Relaxed point defects in AgAlTeSe (I212121)

Each is one defect in a periodic cell, named by the atoms that it adds and removes. Nearby atoms may have rearranged, and its site needn't be the most stable one. Unless it was free, the lattice is the bulk crystal's, which may come from another functional.

One Te vacancy (Ag16Al16Se16Te15), relaxed in r2SCAN+rVV10:
63
Lattice="0 12.563 0 0 -6.2815 11.3822 12.1563 12.563 -11.3822" pbc="T T T"
Ag 12.05 14.117 -10.121
Te 10.444 12.5 -8.551
Te 10.595 18.831 -8.52
Al 9.096 20.404 -7.056
Ag 12.109 10.977 -6.953
Al 9.103 14.141 -7.024
Se 10.595 9.155 -5.687
Se 7.588 12.814 -5.714
Se 10.689 15.428 -5.73
Se 7.579 19.054 -5.705
Ag 9.121 11.024 -4.401
Al 6.09 14.16 -4.386
Ag 9.164 17.249 -4.42
Al 6.084 7.829 -4.346
Te 4.66 12.552 -2.904
Te 10.784 12.607 -2.859
Te 4.672 6.274 -2.782
Te 7.495 9.433 -2.822
Te 7.523 15.682 -2.831
Te 10.79 18.82 -2.823
Al 6.063 4.642 -1.277
Ag 9.119 7.815 -1.264
Al 6.091 11.042 -1.298
Ag 3.065 7.882 -1.193
Ag 9.027 14.006 -1.186
Ag 3.137 14.176 -1.243
Se 1.52 6.032 0.036
Se 7.593 5.991 0.007
Se 10.581 9.727 -0.012
Se 10.646 15.93 -0.016
Se 4.654 3.305 0.142
Se 4.57 9.754 0.055
Se 1.584 12.356 0.052
Se 7.388 12.405 0.223
Al 9.035 4.589 1.329
Al 3.067 4.675 1.288
Ag 6.068 7.834 1.269
Ag 0.062 7.945 1.334
Al 9.08 11.062 1.324
Al 3.224 11.21 1.445
Ag 4.984 12.984 2.342
Te 7.554 2.882 2.692
Te 1.707 3.018 2.791
Te 7.668 9.467 2.849
Te 4.455 6.25 2.864
Te 1.746 9.559 2.856
Al 3.25 1.38 4.149
Ag 6.209 4.643 4.328
Ag 5.975 11.145 4.314
Ag 0.121 4.644 4.375
Al 3.07 7.885 4.355
Se 1.622 0.216 5.574
Se 4.608 2.789 5.591
Se 1.54 6.562 5.664
Se 4.589 9.236 5.655
Ag 3.098 4.654 6.841
Al 0.102 1.557 6.948
Ag 3.041 -1.558 6.989
Al 0.004 7.854 7.007
Te 1.482 3.145 8.516
Te 1.42 -3.15 8.558
Al 0.003 -1.553 10.064
Al 0.073 4.696 10.106
